Relaxed crystal structures

CuFe(NO)(CN)5 (I4mm), relaxed in r2SCAN+rVV10:
{"group": "I4mm", "cell": {"a": 7.068, "c": 10.84}, "sites": [["Cu", "2a", 0, 0, 0], ["Fe", "2a", 0, 0, 0.4826], ["C", "2a", 0, 0, 0.305], ["C", "8c", 0.1907, 0.1907, 0.472], ["O", "2a", 0, 0, 0.7378], ["N", "2a", 0, 0, 0.1983], ["N", "2a", 0, 0, 0.6338], ["N", "8c", 0.1939, 0.1939, 0.9746]]}

MgFe(CO3)2 (R-3), relaxed in r2SCAN+rVV10:
{"group": "R-3", "cell": {"a": 4.649, "c": 14.991}, "sites": [["Mg", "3a", 0, 0, 0], ["Fe", "3b", 0, 0, 0.5], ["C", "6c", 0, 0, 0.2512], ["O", "18f", 0.0057, 0.2793, 0.7487]]}

NiC2O4 (P21/c), relaxed in r2SCAN+rVV10:
{"group": "P2_1/c", "cell": {"a": 5.279, "b": 4.888, "c": 5.954, "beta": 120.06}, "sites": [["Ni", "2a", 0, 0, 0], ["C", "4e", 0.4557, 0.1259, 0.9118], ["O", "4e", 0.1966, 0.2138, 0.8212], ["O", "4e", 0.3538, 0.7275, 0.6285]]}

ZnC2O4 (P21/c), relaxed in r2SCAN+rVV10:
{"group": "P2_1/c", "cell": {"a": 5.33, "b": 5.003, "c": 6.073, "beta": 119.75}, "sites": [["Zn", "2a", 0, 0, 0], ["C", "4e", 0.457, 0.1236, 0.9129], ["O", "4e", 0.203, 0.2107, 0.8251], ["O", "4e", 0.354, 0.7214, 0.6282]]}

LiMn(CO3)2 (P-1), relaxed in r2SCAN+rVV10:
{"group": "P-1", "cell": {"a": 4.511, "b": 4.616, "c": 5.558, "alpha": 67.76, "beta": 66.05, "gamma": 61.97}, "sites": [["Li", "1a", 0, 0, 0], ["Mn", "1h", 0.5, 0.5, 0.5], ["C", "2i", 0.2321, 0.2542, 0.2624], ["O", "2i", 0.0506, 0.4756, 0.731], ["O", "2i", 0.2435, 0.9838, 0.2473], ["O", "2i", 0.4905, 0.7293, 0.7341]]}

LiMn(CO3)2 (P-1), relaxed in r2SCAN+U:
{"group": "P-1", "cell": {"a": 4.531, "b": 4.646, "c": 5.607, "alpha": 68.13, "beta": 66.44, "gamma": 61.98}, "sites": [["Li", "1a", 0, 0, 0], ["Mn", "1h", 0.5, 0.5, 0.5], ["C", "2i", 0.2308, 0.2534, 0.2639], ["O", "2i", 0.0505, 0.4784, 0.7294], ["O", "2i", 0.2426, 0.9847, 0.2483], ["O", "2i", 0.4932, 0.73, 0.7328]]}

CaMn(CO3)2 (R-3), relaxed in r2SCAN+rVV10:
{"group": "R-3", "cell": {"a": 4.872, "c": 16.103}, "sites": [["Ca", "3a", 0, 0, 0], ["Mn", "3b", 0, 0, 0.5], ["C", "6c", 0, 0, 0.2453], ["O", "18f", 0.0215, 0.2741, 0.2461]]}

Na2Co(CO3)2 (R-3), relaxed in r2SCAN+rVV10:
{"group": "R-3", "cell": {"a": 4.904, "c": 16.139}, "sites": [["Na", "6c", 0, 0, 0.1933], ["Co", "3a", 0, 0, 0], ["C", "6c", 0, 0, 0.4096], ["O", "18f", 0.0451, 0.4411, 0.2552]]}
